Relaxed structures from a DFT study of a vacancy of Se beside a vacancy of Se across the layer in free-standing monolayer 1T-PtSe2

They can include metastable forms and reference structures, such as a clean host or a free molecule. Learned potentials proposed many of the starting structures, and made any amorphous part.

A slab (Pt25Se48, charge +2), relaxed in r2SCAN+rVV10:
73
Lattice="18.4222 0 0 -9.2111 15.9541 0 0 0 19" pbc="T T F"
Se 16.679 1.087 8.138
Se 0.029 4.159 8.136
Se 1.852 7.436 8.135
Se 5.54 13.823 8.135
Se 5.455 1.061 8.218
Se 9.188 1.059 8.192
Se 12.923 1.056 8.154
Se 7.329 4.239 8.209
Se 11.04 4.251 8.18
Se 14.739 4.254 8.162
Se -1.821 7.426 8.154
Se 5.512 7.433 8.192
Se 9.201 7.452 8.191
Se 12.893 7.46 8.18
Se 0.001 10.636 8.163
Se 3.685 10.636 8.163
Se -3.691 10.659 8.193
Se 7.373 10.657 8.192
Se 11.047 10.679 8.21
Se -1.854 13.834 8.179
Se 1.843 13.826 8.162
Se -5.56 13.89 8.219
Se 3.591 4.173 8.271
Se 9.236 13.952 8.273
Pt 14.788 0.004 9.45
Pt -1.826 3.182 9.388
Pt 0.023 6.336 9.449
Pt 7.348 0 9.52
Pt 11.065 0.007 9.477
Pt 0.073 0.125 9.504
Pt 1.772 3.066 9.499
Pt 5.475 3.189 9.547
Pt 9.198 3.186 9.517
Pt 12.915 3.193 9.475
Pt -3.676 6.365 9.475
Pt 3.674 6.365 9.498
Pt 7.358 6.378 9.518
Pt 11.054 6.382 9.507
Pt -5.529 9.587 9.517
Pt -1.841 9.56 9.478
Pt 1.843 9.562 9.477
Pt 5.526 9.573 9.497
Pt 9.209 9.585 9.519
Pt -7.392 12.81 9.549
Pt -3.695 12.782 9.521
Pt -0.002 12.765 9.488
Pt 3.694 12.769 9.476
Pt 7.378 12.781 9.499
Pt 3.666 0.011 9.61
Se 1.817 5.196 10.727
Se 7.461 14.973 10.728
Se 7.341 2.137 10.841
Se 11.075 2.134 10.803
Se 14.806 2.132 10.779
Se -1.811 5.257 10.779
Se 9.21 5.321 10.832
Se 12.905 5.313 10.816
Se -3.679 8.487 10.803
Se 0.005 8.468 10.786
Se 3.68 8.491 10.803
Se 7.367 8.51 10.832
Se 11.051 8.51 10.833
Se -5.548 11.719 10.842
Se -1.84 11.687 10.815
Se 1.851 11.695 10.803
Se 5.54 11.714 10.803
Se -3.686 14.893 10.834
Se 0.013 14.896 10.814
Se 3.722 14.907 10.786
Se 3.587 2.105 10.863
Se 5.513 5.324 10.862
Se 9.2 11.709 10.862
Se -7.397 14.986 10.865

A slab (Pt25Se48, charge +2, net moment 2 μB), relaxed in r2SCAN+rVV10:
73
Lattice="18.4222 0 0 -9.2111 15.9541 0 0 0 19" pbc="T T F"
Se 5.455 1.063 8.19
Se 9.192 1.053 8.189
Se 12.922 1.052 8.175
Se 16.662 1.072 8.152
Se 0.033 4.179 8.152
Se 3.627 4.183 8.205
Se 7.345 4.24 8.186
Se 11.056 4.242 8.179
Se 14.765 4.239 8.191
Se -1.82 7.428 8.175
Se 1.839 7.433 8.157
Se 5.499 7.434 8.189
Se 12.908 7.45 8.18
Se 9.202 7.451 8.178
Se 0.004 10.636 8.182
Se 3.68 10.639 8.176
Se -3.685 10.658 8.189
Se 7.366 10.666 8.19
Se 11.054 10.664 8.186
Se -1.847 13.83 8.177
Se 1.844 13.824 8.182
Se 5.536 13.836 8.158
Se -5.562 13.89 8.19
Se 9.244 13.912 8.205
Pt 3.643 0.024 9.549
Pt 7.342 0 9.509
Pt 11.06 0.006 9.494
Pt 14.779 0.004 9.485
Pt 0.031 0.054 9.5
Pt 1.811 3.137 9.5
Pt -1.803 3.168 9.451
Pt 5.485 3.188 9.515
Pt 9.203 3.186 9.507
Pt 12.921 3.192 9.492
Pt 0.018 6.344 9.485
Pt 3.662 6.343 9.499
Pt -3.672 6.359 9.492
Pt 7.358 6.378 9.501
Pt 11.055 6.381 9.495
Pt -5.526 9.582 9.507
Pt -1.844 9.564 9.494
Pt 1.843 9.561 9.498
Pt 5.526 9.573 9.499
Pt 9.21 9.585 9.501
Pt -7.387 12.802 9.515
Pt -3.698 12.787 9.509
Pt -0.003 12.765 9.506
Pt 3.694 12.768 9.498
Pt 7.391 12.803 9.5
Se 3.602 2.119 10.848
Se 7.342 2.139 10.826
Se 11.071 2.138 10.812
Se 14.809 2.129 10.81
Se 1.809 5.234 10.794
Se -1.808 5.256 10.81
Se 5.517 5.311 10.842
Se 9.208 5.322 10.818
Se 12.9 5.316 10.824
Se -3.685 8.488 10.812
Se -0.001 8.481 10.814
Se 3.687 8.48 10.809
Se 7.372 8.507 10.823
Se 11.048 8.509 10.818
Se -5.551 11.717 10.826
Se -1.855 11.696 10.821
Se 1.85 11.695 10.822
Se 5.553 11.712 10.81
Se 9.213 11.713 10.842
Se -3.712 14.907 10.81
Se -0.003 14.904 10.821
Se 3.708 14.905 10.814
Se -7.403 14.966 10.848
Se 7.425 14.962 10.795

A slab (Pt25Se48, charge +2, net moment 4 μB), relaxed in r2SCAN+rVV10:
73
Lattice="18.4222 0 0 -9.2111 15.9541 0 0 0 19" pbc="T T F"
Se 1.832 7.412 8.145
Se 5.472 1.069 8.176
Se 9.194 1.072 8.187
Se 12.915 1.069 8.18
Se 16.644 1.069 8.191
Se 0.032 4.181 8.188
Se 3.669 4.203 8.16
Se 14.761 4.242 8.217
Se 7.359 4.257 8.197
Se 11.055 4.261 8.202
Se -1.83 7.424 8.173
Se 5.496 7.422 8.193
Se 12.899 7.45 8.202
Se 9.194 7.461 8.212
Se 0.002 10.632 8.152
Se 3.691 10.631 8.152
Se -3.697 10.655 8.181
Se 7.373 10.677 8.197
Se 11.047 10.652 8.196
Se -1.845 13.834 8.157
Se 1.848 13.829 8.159
Se -5.561 13.882 8.172
Se 5.543 13.852 8.157
Se 9.24 13.871 8.163
Pt 0.016 0.04 9.503
Pt 3.657 0.02 9.531
Pt 7.35 0 9.499
Pt 11.059 0.001 9.489
Pt 14.762 0.004 9.505
Pt 1.823 3.146 9.502
Pt -1.814 3.172 9.478
Pt 5.5 3.187 9.506
Pt 9.208 3.192 9.525
Pt 12.917 3.195 9.515
Pt 0.012 6.347 9.498
Pt 3.65 6.32 9.499
Pt -3.671 6.362 9.515
Pt 7.349 6.381 9.534
Pt 11.05 6.39 9.531
Pt 1.848 9.546 9.466
Pt -5.526 9.584 9.524
Pt -1.842 9.565 9.481
Pt 5.526 9.571 9.502
Pt 9.204 9.597 9.536
Pt -7.381 12.797 9.503
Pt -3.696 12.787 9.493
Pt 0.004 12.757 9.478
Pt 3.703 12.762 9.474
Pt 7.401 12.822 9.504
Se 3.617 2.123 10.818
Se 7.349 2.127 10.833
Se 11.072 2.122 10.827
Se 14.794 2.122 10.836
Se -1.807 5.266 10.835
Se 1.81 5.27 10.839
Se -3.671 8.495 10.825
Se 0.005 8.491 10.806
Se 3.677 8.464 10.806
Se -5.539 11.724 10.831
Se -1.846 11.697 10.805
Se 1.858 11.679 10.794
Se 5.557 11.718 10.811
Se -3.707 14.905 10.794
Se 0.001 14.885 10.81
Se 3.695 14.884 10.814
Se 7.384 14.938 10.845
Se -7.401 14.961 10.815
Se 5.507 5.295 10.852
Se 9.207 5.32 10.852
Se 12.901 5.317 10.854
Se 7.361 8.514 10.852
Se 11.052 8.518 10.853
Se 9.222 11.732 10.855

A slab (Pt25Se48), relaxed in r2SCAN+rVV10:
73
Lattice="18.4222 0 0 -9.2111 15.9541 0 0 0 19" pbc="T T F"
Se 16.7 1.092 8.122
Se 0.035 4.136 8.123
Se 1.85 7.404 8.135
Se -0.002 10.627 8.137
Se 3.698 10.628 8.145
Se 1.85 13.833 8.137
Se 5.566 13.841 8.135
Se 5.439 1.073 8.205
Se 9.189 1.074 8.185
Se 12.931 1.071 8.157
Se 3.585 4.143 8.235
Se 7.331 4.241 8.233
Se 14.749 4.248 8.176
Se 11.043 4.255 8.214
Se -1.83 7.411 8.157
Se 5.511 7.419 8.21
Se 9.201 7.451 8.236
Se 12.89 7.454 8.214
Se -3.704 10.65 8.185
Se 7.384 10.662 8.209
Se 11.046 10.675 8.232
Se -1.865 13.84 8.158
Se -5.578 13.898 8.205
Se 9.258 13.968 8.233
Pt 14.815 0.019 9.442
Pt -1.784 3.157 9.418
Pt 0.022 6.305 9.443
Pt 7.333 0.005 9.497
Pt 11.069 0.007 9.464
Pt 0.117 0.201 9.5
Pt 1.726 2.989 9.501
Pt 9.196 3.184 9.535
Pt 12.931 3.186 9.502
Pt 3.647 6.317 9.5
Pt -3.662 6.353 9.502
Pt 7.348 6.373 9.549
Pt 11.055 6.381 9.545
Pt -5.528 9.589 9.535
Pt -1.841 9.556 9.464
Pt 1.844 9.55 9.45
Pt 5.527 9.573 9.5
Pt 9.209 9.595 9.549
Pt -3.707 12.792 9.497
Pt -0.002 12.764 9.455
Pt 3.705 12.773 9.45
Pt 7.406 12.828 9.499
Pt 3.626 0.034 9.581
Pt 5.449 3.172 9.558
Pt -7.391 12.84 9.557
Se 7.333 2.12 10.843
Se 11.075 2.117 10.814
Se 14.825 2.118 10.794
Se -1.791 5.247 10.795
Se 1.795 5.177 10.766
Se 12.918 5.305 10.841
Se -3.665 8.495 10.815
Se 0.007 8.47 10.767
Se 3.67 8.483 10.79
Se -5.538 11.734 10.842
Se -1.837 11.691 10.785
Se 1.853 11.694 10.763
Se 5.542 11.726 10.79
Se -3.695 14.897 10.823
Se 0.011 14.89 10.786
Se 3.722 14.904 10.767
Se 7.469 15.002 10.765
Se 3.565 2.099 10.878
Se 5.487 5.304 10.865
Se 9.204 5.312 10.863
Se 7.355 8.517 10.854
Se 11.055 8.518 10.863
Se 9.203 11.741 10.864
Se -7.404 15.008 10.877

A slab (Pt25Se48, net moment 2 μB), relaxed in r2SCAN+rVV10:
73
Lattice="18.4222 0 0 -9.2111 15.9541 0 0 0 19" pbc="T T F"
Se 5.455 1.07 8.194
Se 9.191 1.07 8.183
Se 12.921 1.068 8.166
Se 16.674 1.071 8.175
Se 0.04 4.171 8.173
Se 3.654 4.21 8.195
Se 7.355 4.247 8.208
Se 14.747 4.249 8.185
Se 11.05 4.253 8.201
Se -1.833 7.421 8.166
Se 1.845 7.423 8.153
Se 5.517 7.425 8.193
Se 9.209 7.446 8.21
Se 12.895 7.449 8.201
Se -0.002 10.633 8.152
Se 3.693 10.631 8.161
Se -3.7 10.651 8.183
Se 7.382 10.654 8.193
Se 11.053 10.652 8.207
Se -1.859 13.837 8.16
Se 1.844 13.831 8.152
Se 5.548 13.836 8.153
Se -5.568 13.885 8.194
Se 9.235 13.874 8.194
Pt -1.803 3.169 9.428
Pt 7.338 0.004 9.497
Pt 11.06 0.006 9.476
Pt 14.78 0.007 9.474
Pt 0.058 0.099 9.504
Pt 1.785 3.091 9.501
Pt 5.484 3.184 9.527
Pt 9.204 3.185 9.524
Pt 12.926 3.187 9.504
Pt 0.016 6.342 9.474
Pt 3.663 6.344 9.5
Pt -3.666 6.357 9.503
Pt 7.358 6.375 9.527
Pt 11.058 6.379 9.529
Pt -5.525 9.581 9.524
Pt -1.844 9.564 9.476
Pt 1.842 9.561 9.472
Pt 5.527 9.573 9.499
Pt 9.211 9.585 9.527
Pt -7.384 12.803 9.527
Pt -3.703 12.788 9.497
Pt -0.005 12.766 9.471
Pt 3.695 12.77 9.472
Pt 7.391 12.801 9.499
Pt 3.644 0.023 9.573
Se 3.592 2.12 10.828
Se 7.343 2.123 10.835
Se 11.074 2.121 10.817
Se 14.808 2.121 10.807
Se -1.801 5.261 10.807
Se 1.819 5.27 10.805
Se 5.506 5.31 10.847
Se 9.209 5.315 10.848
Se 12.912 5.309 10.841
Se -3.669 8.495 10.817
Se 0.001 8.493 10.792
Se 3.672 8.491 10.806
Se 7.36 8.514 10.838
Se 11.055 8.513 10.847
Se -5.536 11.724 10.835
Se -1.842 11.696 10.799
Se 1.845 11.698 10.789
Se 5.536 11.72 10.806
Se 9.208 11.722 10.847
Se -3.693 14.895 10.817
Se 0.003 14.892 10.799
Se 3.699 14.898 10.792
Se 7.401 14.935 10.804
Se -7.408 14.973 10.829

A slab (Pt25Se48, charge +1, net moment 1 μB), relaxed in r2SCAN+rVV10:
73
Lattice="18.4222 0 0 -9.2111 15.9541 0 0 0 19" pbc="T T F"
Se 16.685 1.089 8.132
Se 0.031 4.151 8.132
Se 1.849 7.422 8.139
Se 5.551 13.833 8.139
Se 5.448 1.067 8.207
Se 9.19 1.065 8.188
Se 12.927 1.063 8.16
Se 3.588 4.161 8.249
Se 7.331 4.241 8.216
Se 14.747 4.25 8.174
Se 11.044 4.252 8.196
Se -1.825 7.419 8.16
Se 5.51 7.428 8.199
Se 9.202 7.452 8.209
Se 12.893 7.456 8.195
Se 0 10.633 8.154
Se 3.69 10.634 8.157
Se -3.696 10.655 8.188
Se 7.377 10.661 8.199
Se 11.047 10.677 8.216
Se -1.858 13.837 8.169
Se 1.846 13.83 8.154
Se -5.569 13.894 8.206
Se 9.244 13.958 8.249
Pt -1.806 3.17 9.407
Pt 7.34 0.004 9.507
Pt 11.066 0.007 9.475
Pt 14.8 0.011 9.452
Pt 0.092 0.16 9.5
Pt 1.751 3.032 9.501
Pt 5.463 3.181 9.547
Pt 9.197 3.186 9.523
Pt 12.923 3.189 9.491
Pt 0.022 6.322 9.451
Pt 3.661 6.343 9.498
Pt -3.669 6.359 9.491
Pt 7.354 6.376 9.529
Pt 11.055 6.382 9.522
Pt -5.529 9.588 9.523
Pt -1.841 9.559 9.474
Pt 1.843 9.557 9.468
Pt 5.526 9.574 9.498
Pt 9.209 9.59 9.529
Pt -7.392 12.824 9.547
Pt -3.702 12.788 9.507
Pt -0.002 12.765 9.475
Pt 3.698 12.771 9.469
Pt 7.391 12.804 9.499
Pt 3.646 0.023 9.592
Se 1.809 5.19 10.75
Se 7.336 2.13 10.838
Se 11.074 2.128 10.81
Se 14.815 2.125 10.792
Se -1.802 5.253 10.792
Se 9.206 5.317 10.843
Se 12.91 5.31 10.829
Se -3.674 8.492 10.809
Se 0.005 8.47 10.781
Se 3.676 8.486 10.798
Se 7.363 8.513 10.84
Se 11.052 8.514 10.843
Se -5.545 11.727 10.838
Se -1.841 11.691 10.802
Se 1.851 11.695 10.789
Se 5.542 11.719 10.799
Se -3.694 14.897 10.825
Se 0.009 14.895 10.802
Se 3.721 14.906 10.782
Se 7.464 14.985 10.75
Se 3.579 2.103 10.868
Se 5.502 5.314 10.859
Se 9.203 11.724 10.859
Se -7.4 14.995 10.868

A slab (Pt25Se48, charge +1, net moment 3 μB), relaxed in r2SCAN+rVV10:
73
Lattice="18.4222 0 0 -9.2111 15.9541 0 0 0 19" pbc="T T F"
Se 5.464 1.067 8.178
Se 9.193 1.06 8.187
Se 12.916 1.06 8.18
Se 16.652 1.063 8.187
Se 0.037 4.193 8.187
Se 3.675 4.217 8.164
Se 7.362 4.246 8.186
Se 11.06 4.245 8.19
Se 14.766 4.238 8.206
Se -1.828 7.429 8.18
Se 1.836 7.429 8.168
Se 5.505 7.428 8.19
Se 9.207 7.447 8.187
Se 12.907 7.443 8.188
Se 0.001 10.636 8.177
Se 3.685 10.636 8.176
Se 11.057 10.646 8.184
Se -3.69 10.654 8.185
Se 7.372 10.663 8.188
Se -1.849 13.831 8.167
Se 1.843 13.827 8.177
Se 5.537 13.841 8.167
Se -5.561 13.88 8.177
Se 9.239 13.852 8.161
Pt 0.016 0.027 9.503
Pt 3.648 0.021 9.535
Pt 7.341 0 9.501
Pt 11.056 0.005 9.494
Pt 14.765 0.003 9.501
Pt -1.806 3.17 9.469
Pt 1.827 3.164 9.501
Pt 5.499 3.188 9.503
Pt 9.208 3.186 9.512
Pt 12.923 3.191 9.505
Pt 3.659 6.338 9.502
Pt -3.671 6.358 9.505
Pt 0.011 6.357 9.501
Pt 7.36 6.377 9.508
Pt 11.057 6.38 9.508
Pt -5.524 9.578 9.51
Pt -1.845 9.568 9.493
Pt 1.842 9.563 9.496
Pt 5.527 9.573 9.501
Pt 9.211 9.583 9.506
Pt -7.38 12.788 9.501
Pt -3.699 12.787 9.5
Pt -0.004 12.766 9.497
Pt 3.693 12.769 9.495
Pt 7.394 12.807 9.499
Se 3.612 2.129 10.817
Se 7.347 2.132 10.825
Se 11.071 2.131 10.82
Se 14.801 2.124 10.827
Se -1.808 5.266 10.827
Se 1.815 5.292 10.839
Se 5.516 5.305 10.835
Se 9.209 5.319 10.828
Se 12.902 5.315 10.838
Se -3.679 8.492 10.819
Se -0.003 8.499 10.818
Se 3.681 8.482 10.813
Se 7.368 8.51 10.826
Se 11.051 8.51 10.826
Se -5.542 11.716 10.823
Se -1.853 11.702 10.816
Se 1.847 11.697 10.816
Se 5.549 11.717 10.812
Se 9.217 11.716 10.833
Se -3.713 14.907 10.799
Se -0.007 14.899 10.816
Se 3.692 14.898 10.818
Se 7.38 14.928 10.837
Se -7.406 14.951 10.817

A slab (Pt25Se48, charge +2), relaxed in HSE06:
73
Lattice="18.4601 0 0 -9.23 15.9869 0 0 0 19" pbc="T T F"
Se 5.481 1.061 8.234
Se 9.213 1.057 8.214
Se 12.944 1.057 8.184
Se 16.701 1.094 8.173
Se 0.019 4.174 8.173
Se 7.348 4.248 8.224
Se 11.065 4.258 8.198
Se 14.77 4.262 8.19
Se -1.827 7.446 8.184
Se 1.855 7.458 8.165
Se 5.523 7.452 8.211
Se 9.221 7.466 8.204
Se 12.921 7.473 8.199
Se -3.693 10.678 8.214
Se 0.003 10.658 8.195
Se 3.69 10.659 8.192
Se 7.384 10.675 8.211
Se 11.071 10.697 8.224
Se 5.545 13.849 8.165
Se -5.562 13.907 8.235
Se -1.85 13.857 8.203
Se 1.848 13.852 8.195
Se 3.6 4.188 8.296
Se 9.249 13.973 8.297
Pt -1.843 3.195 9.404
Pt 11.087 0.005 9.488
Pt 14.808 0.004 9.458
Pt 0.062 0.107 9.501
Pt 1.785 3.09 9.5
Pt 5.498 3.193 9.542
Pt 9.22 3.192 9.512
Pt 12.934 3.2 9.481
Pt 0.017 6.358 9.458
Pt 3.687 6.386 9.5
Pt 7.377 6.392 9.511
Pt 11.075 6.395 9.501
Pt 14.772 6.383 9.481
Pt -5.539 9.604 9.512
Pt -1.845 9.58 9.488
Pt 1.847 9.584 9.488
Pt 5.538 9.592 9.5
Pt 9.229 9.6 9.511
Pt -7.4 12.826 9.542
Pt -3.696 12.801 9.519
Pt 0.001 12.789 9.498
Pt 3.7 12.792 9.488
Pt 7.389 12.798 9.5
Pt -1.858 15.985 9.519
Pt 3.689 0.002 9.597
Se 1.828 5.211 10.704
Se 7.476 14.996 10.704
Se 3.607 2.104 10.828
Se 7.362 2.14 10.816
Se 11.093 2.141 10.786
Se 14.825 2.137 10.766
Se -1.822 5.277 10.766
Se 5.532 5.335 10.835
Se 9.228 5.332 10.805
Se 12.926 5.327 10.796
Se -3.691 8.507 10.786
Se 0.005 8.487 10.776
Se 3.692 8.509 10.788
Se 7.386 8.525 10.808
Se 11.073 8.526 10.805
Se -5.556 11.738 10.816
Se -1.844 11.711 10.801
Se 1.855 11.718 10.795
Se 5.553 11.732 10.789
Se 9.221 11.726 10.835
Se -3.693 14.922 10.81
Se 0.012 14.926 10.801
Se 3.728 14.936 10.776
Se -7.402 15.009 10.829

A slab (Pt25Se48, charge +2, net moment 2 μB), relaxed in HSE06:
73
Lattice="18.4601 0 0 -9.23 15.9869 0 0 0 19" pbc="T T F"
Se 5.471 1.063 8.219
Se 9.212 1.055 8.21
Se 12.944 1.054 8.194
Se 16.688 1.066 8.175
Se 0.037 4.198 8.176
Se 3.643 4.2 8.227
Se 14.795 4.247 8.209
Se 7.363 4.25 8.205
Se 11.078 4.252 8.197
Se -1.825 7.447 8.194
Se 1.845 7.454 8.179
Se 5.514 7.451 8.208
Se 9.223 7.465 8.194
Se 12.933 7.464 8.197
Se -3.691 10.679 8.21
Se 0.004 10.659 8.203
Se 3.687 10.661 8.196
Se 7.381 10.684 8.208
Se 11.077 10.682 8.205
Se -5.568 13.916 8.219
Se -1.849 13.857 8.2
Se 1.847 13.851 8.203
Se 5.543 13.86 8.179
Se 9.261 13.927 8.224
Pt -1.811 3.177 9.449
Pt 0.017 0.029 9.499
Pt 7.363 -0.001 9.51
Pt 11.082 0.005 9.493
Pt 14.8 0.002 9.483
Pt 1.83 3.168 9.5
Pt 5.506 3.196 9.516
Pt 9.224 3.193 9.505
Pt 12.943 3.198 9.489
Pt -3.682 6.376 9.489
Pt 0.015 6.366 9.483
Pt 3.676 6.366 9.499
Pt 7.377 6.392 9.499
Pt 11.077 6.394 9.492
Pt -5.537 9.599 9.505
Pt -1.847 9.585 9.494
Pt 1.847 9.584 9.498
Pt 5.538 9.592 9.498
Pt 9.229 9.6 9.499
Pt -7.398 12.818 9.515
Pt -3.701 12.808 9.51
Pt -0.001 12.79 9.506
Pt 3.699 12.793 9.498
Pt 7.401 12.818 9.499
Pt 3.656 0.021 9.552
Se 3.618 2.132 10.825
Se 7.362 2.144 10.805
Se 11.094 2.143 10.789
Se 14.835 2.135 10.781
Se -1.815 5.269 10.781
Se 1.816 5.255 10.772
Se 5.533 5.326 10.819
Se 9.228 5.334 10.794
Se 12.924 5.328 10.798
Se -3.693 8.505 10.789
Se 0 8.502 10.793
Se 3.696 8.5 10.788
Se 7.389 8.524 10.8
Se 11.071 8.525 10.794
Se -5.559 11.737 10.805
Se -1.857 11.72 10.801
Se 1.853 11.719 10.803
Se 5.562 11.733 10.788
Se 9.231 11.73 10.818
Se -3.719 14.937 10.79
Se -0.002 14.933 10.801
Se 3.712 14.934 10.793
Se -7.421 14.985 10.824
Se 7.431 14.984 10.774

A slab (Pt25Se48, charge +1, net moment 3 μB), relaxed in HSE06:
73
Lattice="18.4601 0 0 -9.23 15.9869 0 0 0 19" pbc="T T F"
Se 5.48 1.066 8.204
Se 9.212 1.06 8.206
Se 12.937 1.062 8.199
Se 16.674 1.056 8.211
Se 0.038 4.217 8.211
Se 3.698 4.238 8.177
Se 14.799 4.246 8.226
Se 7.381 4.257 8.201
Se 11.083 4.256 8.204
Se 1.84 7.45 8.192
Se 5.519 7.447 8.208
Se -1.835 7.45 8.199
Se 9.227 7.463 8.201
Se 12.932 7.458 8.204
Se -3.696 10.676 8.206
Se 0.002 10.658 8.199
Se 3.691 10.658 8.198
Se 7.386 10.681 8.208
Se 11.08 10.664 8.201
Se -5.567 13.906 8.204
Se -1.849 13.857 8.188
Se 1.847 13.854 8.2
Se 5.545 13.866 8.193
Se 9.255 13.862 8.177
Pt 0 0 9.502
Pt 3.664 0.016 9.539
Pt 7.363 -0.001 9.5
Pt 11.077 0.004 9.494
Pt 14.785 0.001 9.502
Pt -1.819 3.182 9.463
Pt 1.846 3.197 9.501
Pt 5.521 3.196 9.499
Pt 9.229 3.193 9.506
Pt 12.943 3.198 9.5
Pt -3.683 6.377 9.5
Pt 0.008 6.379 9.502
Pt 3.673 6.362 9.5
Pt 7.378 6.391 9.502
Pt 11.078 6.394 9.501
Pt -5.535 9.595 9.506
Pt -1.849 9.589 9.494
Pt 1.846 9.585 9.498
Pt 5.538 9.592 9.5
Pt 9.23 9.599 9.502
Pt -7.392 12.805 9.499
Pt -3.702 12.808 9.5
Pt -0.002 12.791 9.498
Pt 3.698 12.793 9.498
Pt 7.403 12.823 9.5
Se 3.633 2.142 10.791
Se 7.37 2.136 10.802
Se 11.094 2.137 10.795
Se 14.826 2.132 10.797
Se -1.817 5.279 10.797
Se 1.821 5.321 10.823
Se 5.532 5.319 10.808
Se 9.229 5.331 10.8
Se 12.925 5.328 10.812
Se -3.688 8.508 10.795
Se -0.004 8.521 10.799
Se 3.69 8.503 10.792
Se 7.384 8.526 10.802
Se 11.074 8.526 10.8
Se -5.549 11.734 10.802
Se -1.856 11.726 10.796
Se 1.849 11.722 10.798
Se 5.557 11.737 10.793
Se 9.236 11.734 10.808
Se -3.722 14.939 10.775
Se -0.007 14.928 10.797
Se 3.695 14.928 10.799
Se 7.379 14.947 10.823
Se -7.422 14.967 10.791

A slab (Pt25Se48, charge +1, net moment 1 μB), relaxed in HSE06:
73
Lattice="18.4601 0 0 -9.23 15.9869 0 0 0 19" pbc="T T F"
Se 5.465 1.069 8.232
Se 9.209 1.066 8.211
Se 12.949 1.064 8.182
Se 16.71 1.087 8.156
Se 0.027 4.166 8.155
Se 7.348 4.25 8.239
Se 11.067 4.26 8.217
Se 14.777 4.257 8.192
Se -1.83 7.437 8.181
Se 1.856 7.443 8.16
Se 5.526 7.446 8.22
Se 9.223 7.465 8.229
Se 12.921 7.469 8.216
Se -3.701 10.675 8.21
Se 0.001 10.655 8.177
Se 3.698 10.656 8.18
Se 7.392 10.679 8.22
Se 11.071 10.695 8.237
Se -5.576 13.916 8.231
Se -1.861 13.864 8.193
Se 1.849 13.857 8.178
Se 5.559 13.857 8.162
Se 3.601 4.178 8.277
Se 9.26 13.972 8.268
Pt -1.814 3.177 9.409
Pt 0.02 6.342 9.45
Pt 7.358 0.003 9.51
Pt 11.087 0.006 9.477
Pt 14.822 0.009 9.452
Pt 0.075 0.13 9.5
Pt 1.771 3.067 9.5
Pt 9.218 3.192 9.523
Pt 12.947 3.195 9.491
Pt -3.677 6.374 9.49
Pt 3.676 6.366 9.5
Pt 7.373 6.39 9.529
Pt 11.078 6.394 9.522
Pt -5.538 9.605 9.522
Pt -1.845 9.579 9.476
Pt 1.848 9.58 9.47
Pt 5.539 9.594 9.5
Pt 9.229 9.606 9.528
Pt -7.403 12.841 9.547
Pt -3.707 12.809 9.509
Pt -0.002 12.791 9.477
Pt 3.704 12.796 9.471
Pt 7.403 12.823 9.5
Pt 3.658 0.018 9.59
Pt 5.483 3.189 9.55
Se 1.818 5.208 10.723
Se 7.471 15.005 10.731
Se 3.595 2.106 10.845
Se 7.355 2.134 10.818
Se 11.096 2.132 10.789
Se 14.84 2.129 10.768
Se -1.807 5.268 10.767
Se 5.518 5.33 10.839
Se 9.227 5.328 10.822
Se 12.937 5.321 10.806
Se -3.681 8.508 10.788
Se 0.007 8.488 10.76
Se 3.686 8.508 10.779
Se 7.38 8.53 10.819
Se 11.076 8.53 10.821
Se -5.553 11.746 10.817
Se -1.844 11.714 10.783
Se 1.854 11.72 10.77
Se 5.552 11.741 10.779
Se 9.222 11.743 10.837
Se -3.702 14.925 10.808
Se 0.008 14.924 10.784
Se 3.726 14.935 10.762
Se -7.413 15.015 10.843

A slab (Pt25Se48), relaxed in HSE06:
73
Lattice="18.4601 0 0 -9.23 15.9869 0 0 0 19" pbc="T T F"
Se 16.725 1.087 8.141
Se 0.037 4.156 8.141
Se 5.452 1.077 8.232
Se 9.207 1.076 8.207
Se 12.955 1.072 8.177
Se 11.068 4.263 8.234
Se 14.779 4.257 8.189
Se -1.835 7.429 8.177
Se 1.857 7.427 8.156
Se 5.527 7.438 8.229
Se 12.918 7.468 8.234
Se -3.712 10.673 8.207
Se -0.003 10.651 8.159
Se 3.705 10.65 8.167
Se 7.398 10.679 8.229
Se -5.591 13.925 8.232
Se -1.872 13.87 8.182
Se 1.851 13.861 8.159
Se 5.573 13.862 8.155
Se 3.604 4.165 8.256
Se 7.349 4.251 8.254
Se 9.223 7.464 8.255
Se 11.069 10.694 8.254
Se 9.271 13.981 8.256
Pt 14.838 0.015 9.44
Pt -1.783 3.161 9.417
Pt 0.022 6.327 9.441
Pt 7.348 0.007 9.499
Pt 11.089 0.007 9.464
Pt 0.092 0.159 9.5
Pt 1.755 3.039 9.5
Pt 9.217 3.191 9.535
Pt 12.958 3.191 9.5
Pt 3.662 6.342 9.5
Pt -3.668 6.367 9.5
Pt 7.368 6.387 9.548
Pt 11.08 6.392 9.543
Pt -5.539 9.607 9.535
Pt -1.845 9.577 9.464
Pt 1.847 9.574 9.452
Pt 5.538 9.592 9.5
Pt 9.229 9.61 9.548
Pt -3.716 12.818 9.499
Pt -0.004 12.792 9.456
Pt 3.708 12.797 9.452
Pt 7.414 12.842 9.5
Pt 3.629 0.037 9.583
Pt 5.468 3.182 9.56
Pt -7.406 12.858 9.559
Se 1.805 5.204 10.745
Se 0.007 8.49 10.745
Se 1.853 11.72 10.744
Se 3.727 14.934 10.745
Se 7.472 15.019 10.744
Se 7.351 2.125 10.822
Se 11.099 2.122 10.792
Se 14.854 2.121 10.768
Se -1.793 5.259 10.768
Se 5.504 5.322 10.845
Se 9.225 5.323 10.841
Se 12.948 5.314 10.817
Se -3.672 8.511 10.792
Se 3.678 8.506 10.77
Se 7.371 8.534 10.832
Se 11.079 8.533 10.841
Se -1.842 11.716 10.765
Se 5.549 11.746 10.77
Se -5.549 11.755 10.822
Se 9.219 11.757 10.844
Se -3.703 14.927 10.81
Se 0.008 14.921 10.765
Se 3.581 2.11 10.859
Se -7.421 15.028 10.859
